Relaxed structures: amorphous Ge18As13Se69

A learned potential made each cell by melting and quenching, and set its density. DFT then relaxed only the atoms.

A cell of the glass (As10Ge14Se54), relaxed in r2SCAN-D3:
78
Lattice="13.5745 0 0 0 13.5745 0 0 0 13.5745" pbc="T T T"
Se 6.16 9.458 0.387
Se 11.005 1.052 0.543
Se 0.678 5.635 0.574
As 1.11 0.341 0.727
Se 7.705 2.459 0.74
Ge 3.881 8.895 0.682
Ge 3.266 12.688 0.731
Se 10.721 7.494 0.893
As 5.322 2.537 1.126
Se 8 4.572 1.785
Se 2.724 10.601 1.851
Se 11.078 11.439 1.961
Se 4.818 0.318 2.068
Se 3.954 7.022 2.131
Se 10.191 0.006 2.533
Se 10.025 4.013 2.946
Ge 10.824 6.256 2.936
Se 0.699 13.189 3.029
Se 13.047 6.361 3.778
Se 9.171 7.691 3.928
Se 1.164 1.676 3.994
Se 5.926 9.64 4.039
As 4.013 8.121 4.285
Se 12.528 2.344 4.717
Se 5.827 2.605 4.658
Se 5.063 6.146 5.207
Se 3.447 12.104 5.254
As 7.072 1.012 5.551
Se 12.183 11.755 5.59
Se 12.854 9.495 5.816
Se 12.43 6.054 6.022
Se 8.516 6.913 6.027
Se 6.34 9.754 6.321
As 3.414 0.677 6.412
Ge 13.179 3.844 6.456
Se 8.599 2.391 6.843
Se 1.925 3.658 6.888
Ge 4.81 11.45 7.077
As 2.492 9.18 7.265
Ge 4.606 6.19 7.541
Se 9.362 8.58 7.473
Se 8.882 12.123 7.575
Se 5.432 0.08 7.814
As 11.27 11.731 7.826
Se 1.593 13.567 7.845
Se 2.383 6.911 8.046
Se 0.21 9.484 7.962
Se 5.115 3.923 8.171
Se 11.766 0.461 8.333
Ge 9.415 0.734 8.324
Se 12.392 3.735 8.712
Se 3.724 10.413 8.927
Se 6.122 7.249 9.051
Se 10.828 7.68 9.053
Ge 1.163 3.416 9.164
Se 8.696 4.431 9.659
Se 1.911 1.227 9.811
Ge 6.41 5.024 9.826
Se 7.032 10.999 10.384
Se 8.532 1.156 10.496
As 2.605 4.79 10.678
Se 9.573 7.72 11.041
Ge 8.588 12.534 11.332
Se 13.12 7.727 11.447
Se 10.703 11.462 11.401
As 9.099 5.446 11.797
Se 11.245 4.377 12.134
Se 5.666 4.86 12.114
Ge 1.509 6.555 12.095
Se 3.338 8.095 12.092
Se 3.945 12.3 12.07
As 4.956 2.545 12.184
Se 2.582 3.12 12.41
Ge 6.052 11.339 12.527
Se 0.254 12.178 12.905
Ge 12.227 6.29 13.111
Ge 11.544 12.421 13.403
Se 7.647 12.805 13.494

A cell of the glass (As10Ge14Se54), relaxed in r2SCAN-D3:
78
Lattice="13.5745 0 0 0 13.5745 0 0 0 13.5745" pbc="T T T"
Se 4.956 0.338 0.022
Se 10.345 3.731 0.044
Se 0.748 6.299 0.065
Ge 3.106 6.52 0.091
Se 6.935 4.312 0.386
Se 0.154 10.111 0.556
As 11.584 8.883 0.667
Se 9.362 1.644 1.024
Se 7.467 11.632 0.977
Se 7.845 6.279 1.202
Ge 5.547 12.659 1.925
Se 3.662 11.255 2.172
Se 6.038 3.491 2.38
Se 3.752 6.36 2.39
Se 10.386 10.074 2.419
Se 5.449 7.928 2.651
Se 9.38 5.424 2.807
Ge 10.564 1.783 3.012
Se 2.138 1.181 3.1
Se 12.372 3.345 3.232
Se 11.84 13.366 3.379
Se 12.729 7.336 3.741
Se 5.948 0.474 3.813
Ge 13.491 1.384 3.938
Ge 7.855 3.947 3.919
As 4.269 9.654 3.868
Se 0.373 10.635 4.013
Ge 11.849 9.501 4.16
As 1.282 8.436 4.288
Se 6.411 10.37 4.692
Se 9.101 2.151 4.849
Ge 2.609 0.734 5.382
Ge 5.604 12.449 5.538
Se 6.569 4.775 5.791
Se 7.069 7.045 5.856
Se 3.308 12.118 6.011
Se 10.579 9.846 6.147
Se 0.421 0.957 6.244
Se 4.231 2.177 6.292
Se 1.828 4.86 6.767
Se 1.466 8.355 6.791
Se 10.074 5.312 6.867
As 12.071 6.706 6.947
Se 13.132 4.579 7.277
Se 7.118 12.923 7.329
As 8.717 7.146 7.645
Se 0.729 10.421 7.576
Ge 12.051 9.857 8.066
As 5.217 10.113 8.139
Ge 3.412 2.243 8.546
Se 2.923 4.601 8.827
Se 4.221 8.065 8.957
As 1.626 0.49 9.064
Se 7.374 9.705 9.105
Se 11.923 7.788 9.178
Se 11.35 11.775 9.278
Se 7.611 5.898 9.423
Ge 5.977 13.321 9.418
Se 13.365 1.958 9.684
Se 4.244 11.739 9.73
Se 5.363 1.978 9.894
Ge 6.31 7.776 10.026
As 10.999 4.674 10.404
Se 7.682 13.04 11.071
Se 2.195 0.03 11.351
Se 10.308 2.722 11.511
Ge 12.062 11.276 11.488
Se 0.435 9.951 11.801
Ge 0.14 1.087 11.861
As 1.138 4.507 12.055
Se 11.249 5.931 12.249
Se 3.575 4.557 12.425
Se 6.128 7.976 12.422
Se 10.321 9.974 12.482
As 6.095 11.982 12.569
Se 3.884 8.555 12.698
Se 11.985 13.283 12.74
Se 0.395 2.733 13.522

A cell of the glass (As10Ge14Se54), relaxed in r2SCAN-D3:
78
Lattice="13.5745 0 0 0 13.5745 0 0 0 13.5745" pbc="T T T"
Se 3.311 0.858 0.162
As 9.055 10.653 0.498
Ge 12.529 11.616 0.794
As 7.178 1.468 0.897
Ge 1.125 8.849 0.945
Se 1.266 11.244 1.202
Se 7.177 11.991 1.231
Se 12.414 8.325 1.389
Se 6.221 3.675 1.547
Se 6.937 7.414 1.759
Se 9.014 8.518 1.751
Se 13.126 4.599 2.064
Se 2.704 7.785 2.402
Se 11.118 12.004 2.775
Se 0.589 0.87 2.885
Se 8.629 1.336 2.873
Se 3.752 12.231 3.24
Ge 7.533 3.334 3.444
Se 12.8 6.4 3.582
Se 9.062 5.074 3.928
Se 6.079 7.532 3.916
Se 5.628 13.483 3.93
As 4.42 1.997 4.098
Ge 12.558 13.298 4.191
Ge 1.469 6.908 4.262
Se 7.897 10.835 4.394
Ge 2.038 13.353 4.461
As 9.982 9.738 4.571
Se 2.309 4.806 5.021
As 7.502 6.171 5.339
Se 6.125 3.132 5.374
Se 11.288 1.257 5.498
Se 0.427 11.931 5.476
Se 3.023 1.309 5.977
Se 9.377 7.644 6.059
Se 1.246 8.342 6.157
Se 3.841 5.594 6.602
Se 10.638 10.9 6.64
Ge 8.366 11.596 6.601
Se 8.009 0.307 7.002
As 11.8 0.24 7.617
Ge 2.366 7.028 7.822
Ge 8.386 8.362 8.172
Se 7.128 10.339 8.196
Se 9.578 0.281 8.743
Se 12.845 2.082 8.757
Se 3.297 10.52 8.802
Se 7.021 6.58 8.855
Se 1.109 12.676 8.85
Se 3.872 8.296 9.193
Se 1.045 5.759 9.335
Se 13.371 9.372 9.472
Se 10.206 8.074 9.676
Se 9.742 3.995 9.87
Se 2.846 2.073 10.231
Ge 8.932 6.172 10.264
As 1.479 10.861 10.375
As 0.25 0.678 10.453
Se 5.98 3.363 10.697
Ge 0.329 7.481 10.828
Se 11.86 12.708 11.021
Se 4.756 5.275 11.18
Se 6.012 13.439 11.198
Ge 8.156 3.734 11.655
As 3.649 13.142 11.71
Se 8.069 10.105 11.949
Se 12.225 6.265 11.982
Se 2.051 8.21 12.35
Ge 2.531 2.688 12.426
Se 8.326 5.952 12.538
Ge 6.339 11.583 12.615
Se 4.146 10.905 12.848
Se 9.029 2.012 12.974
Se 0.198 3.049 12.992
Se 11.931 9.718 13.05
Se 3.637 4.696 13.151
Se 11.707 13.51 13.208
As 0.41 5.386 13.494

A cell of the glass (As10Ge14Se53), relaxed in r2SCAN-D3:
77
Lattice="13.5127 0 0 0 13.5127 0 0 0 13.5127" pbc="T T T"
Ge 12.74 1.896 0.087
Se 1.566 2.051 0.273
Se 8.884 2.566 0.397
As 2.687 7.949 0.51
As 12.357 9.652 0.516
Se 6.208 13.207 0.543
As 8.726 7.546 0.78
Se 1.6 13.194 0.829
Se 6.045 9.901 0.88
Ge 6.675 1.981 0.994
Se 6.938 6.095 1.423
Se 0.851 10.339 1.506
Se 11.94 1.39 2.318
Se 10.432 6.88 2.323
Ge 5.866 8.02 2.288
As 9.836 2.552 2.635
Se 3.632 7.389 2.618
Se 11.255 9.021 2.64
As 13.462 4.139 2.95
Se 5.777 2.585 3.134
Se 0.424 6.489 3.279
Se 9.106 0.48 3.62
Se 1.943 3.152 4.002
Se 7.194 9.105 3.982
Se 1.7 9.522 4.505
Se 2.176 13.327 4.518
Ge 7.085 1.224 4.599
Se 11.918 4.129 4.804
Se 6.517 5.839 5.183
As 12.688 6.385 5.326
Se 5.974 12.801 5.419
As 0.902 1.621 5.491
Ge 1.356 11.516 5.817
Se 3.157 8.402 5.975
Se 8.046 11.817 5.958
Ge 7.061 8.026 6.088
Se 12.502 11.646 6.226
Se 8.141 2.417 6.415
Se 4.949 4.679 6.442
Se 0.728 5.408 6.878
Se 9.169 8.201 7.215
Se 2.399 2.159 7.349
Ge 1.832 7.345 7.608
Se 5.744 9.167 7.709
As 6.45 3.362 7.79
Se 2.583 11.488 7.831
Se 8.416 11.96 8.254
Se 12.475 12.257 8.491
Se 0.028 8.557 8.553
Ge 7.882 9.648 8.613
Se 3.582 6.514 9.005
Se 5.137 1.864 9.117
Se 12.29 2.241 9.125
Ge 0.715 10.761 9.092
Ge 1.136 2.149 9.371
Se 7.611 4.717 9.388
Se 11.454 5.88 9.685
Se 2.21 0.317 10.455
Se 8.519 2.882 10.477
Ge 12.571 4.051 10.648
Se 1.413 4.123 10.668
As 2.868 7.745 10.897
Se 8.12 9.357 10.949
Se 10.482 9.51 10.899
Se 4.551 9.52 11.037
Ge 6.431 1.893 11.157
Se 0.832 10.569 11.457
Ge 11.059 7.283 11.586
Se 7.074 13.213 11.879
Ge 0.833 12.847 12.128
Se 12.095 0.059 12.23
Se 9.165 6.141 12.399
Se 3.765 6.314 12.563
Se 5.334 3.102 12.852
Se 11.712 3.883 12.88
Se 12.898 7.428 13.065
As 3.929 10.113 13.288

A cell of the glass (As10Ge14Se54), relaxed in r2SCAN-D3:
78
Lattice="13.5745 0 0 0 13.5745 0 0 0 13.5745" pbc="T T T"
Se 9.438 0.12 0.023
As 4.308 5.472 0.296
Se 11.662 7.804 0.315
Se 1.619 7.766 0.642
Ge 3.725 1.602 0.66
Se 11.765 3.499 0.727
Ge 9.649 8.875 0.959
Ge 10.044 1.943 1.394
Ge 0.951 3.557 1.455
Se 7.903 2.992 1.72
Se 4.145 3.662 1.872
Se 8.349 7.108 1.857
Ge 13.262 8.16 2.013
As 6.54 8.637 2.218
Se 4.98 6.715 2.538
Se 9.624 10.672 2.494
Se 3.893 0.264 2.599
Ge 2.875 7.964 2.61
As 1.46 0.112 2.711
Se 3.507 10.233 2.767
Se 13.174 10.203 3.237
Se 0.864 2.246 3.52
Se 13.272 6.281 3.478
Se 10.481 1.311 3.657
Ge 8.532 2.608 3.966
Ge 1.707 10.577 4.304
Se 1.69 7.005 4.507
Se 6.7 9.029 4.583
Ge 8.985 9.715 4.588
Se 9.036 4.731 4.881
Se 1.457 12.807 4.976
Se 6.74 1.499 5.075
Se 10.415 8.173 5.67
Se 12.675 3.696 5.858
Se 8.726 11.612 5.984
Se 2.326 9.417 6.277
As 5.78 4.342 6.384
Ge 10.476 3.939 6.594
Se 3.705 3.131 6.75
Se 10.876 11.711 6.908
Se 3.783 11.175 7.106
Se 10.062 1.675 7.209
Ge 7.698 1.594 7.263
Se 4.94 6.395 7.427
Ge 10.659 9.469 7.688
Se 1.157 5.959 7.842
Se 5.406 9.878 8.133
As 13.334 3.994 8.202
Ge 3.225 4.924 8.198
Se 10.166 5.728 8.156
Se 6.989 3.554 8.36
Se 7.019 13.191 8.378
Se 1.296 2.309 8.595
Se 12.608 8.453 8.635
Se 8.727 9.35 9.1
Se 12.78 0.581 9.467
As 1.276 11.212 9.496
As 3.833 8.819 9.699
Se 7.569 0.568 10.44
Ge 10.608 5.111 10.399
Se 10.87 12.755 10.384
Se 13.191 9.732 10.495
Se 3.551 4.666 10.564
As 5.703 5.781 10.595
Se 0.858 13.172 10.809
Se 5.653 1.826 10.922
Se 10.088 2.895 10.961
As 10.028 8.675 11.003
Se 3.13 10.715 10.962
Se 12.827 5.169 11.265
Se 5.307 8.045 11.408
Se 9.115 6.503 11.598
As 12.298 2.878 11.953
Se 8.688 9.883 12.61
Se 11.472 12.976 12.637
Se 6.315 4.953 12.823
Se 5.249 0.485 12.882
Se 1.566 1.751 13.376

A cell of the glass (As10Ge14Se53), relaxed in r2SCAN-D3:
77
Lattice="13.5127 0 0 0 13.5127 0 0 0 13.5127" pbc="T T T"
As 10.718 1.54 0.136
Se 2.462 10.998 0.695
Se 2.647 6.683 1.073
Se 5.742 8.807 1.112
Se 6.373 2.377 1.186
Ge 5.026 0.425 1.304
Se 2.786 1.274 1.334
Se 8.937 12.915 1.569
Se 11.257 13.254 1.688
Se 9.966 3.064 1.888
As 0.532 6.348 2.167
Se -0.001 8.724 2.231
Ge 8.243 1.565 2.397
Ge 4.035 7.912 2.537
As 3.358 3.23 2.691
Se 10.001 6.867 3.158
Se 5.28 12.606 3.21
Se 1.038 3.437 3.381
As 11.67 8.553 3.706
Se 10.584 10.505 3.814
Se 3.048 9.494 4
Se 5.164 6.639 4.205
As 3.428 0.088 4.387
As 1.396 5.605 4.389
Se 7.838 1.615 4.732
Se 4.323 2.311 4.721
Se 6.86 10.075 4.665
Se 0.381 11.693 5.094
Se 9.019 6.839 5.265
Ge 4.936 8.799 5.283
As 9.287 13.318 5.305
Se 12.75 5.59 5.499
Se 12.631 7.872 5.85
As 8.674 9.189 5.925
Se 11.266 1.085 5.998
Se 4.139 12.519 6.421
Ge 12.554 12.757 6.74
Ge 1.957 11.731 6.896
Se 3.258 4.287 7.342
Se 7.95 13.057 7.295
Se 2.103 9.421 7.541
Se 8.968 3.067 7.567
Se 4.398 9 7.629
Se 11.191 11.027 7.651
Se 7.421 8.169 7.82
Se 7.45 4.725 8.194
Se 0.755 13.243 8.31
Se 4.051 2.452 8.526
Ge 9.646 12.429 8.781
Se 2.386 5.696 9.081
Ge 5.957 3.458 9.561
Ge 10.022 2.741 9.674
Se 11.799 4.293 9.708
Ge 8.6 8.954 9.702
Se 10.843 8.055 9.774
Se 10.957 0.548 9.927
Se 8.463 11.205 10.427
As 1.699 4.045 10.632
Se 3.29 11.82 10.552
Se 7.027 1.667 10.718
Se 0.472 9.256 11.147
Se 4.412 9.843 11.135
Se 5.312 5.086 11.187
As 11.976 10.607 11.264
Se 8.605 3.225 11.51
Se 7.748 7.84 11.598
Se 0.67 5.814 11.936
Ge 12.187 4.588 12.018
Ge 10.111 7.802 12.04
Ge 1.519 11.171 12.013
Se 3.669 3.747 12.109
Se 13.16 12.529 12.277
Se 5.904 12.534 13.141
Se 10.492 5.759 13.208
Se 12.825 2.706 13.309
Se 10.838 9.685 13.251
Ge 4.637 10.518 13.424
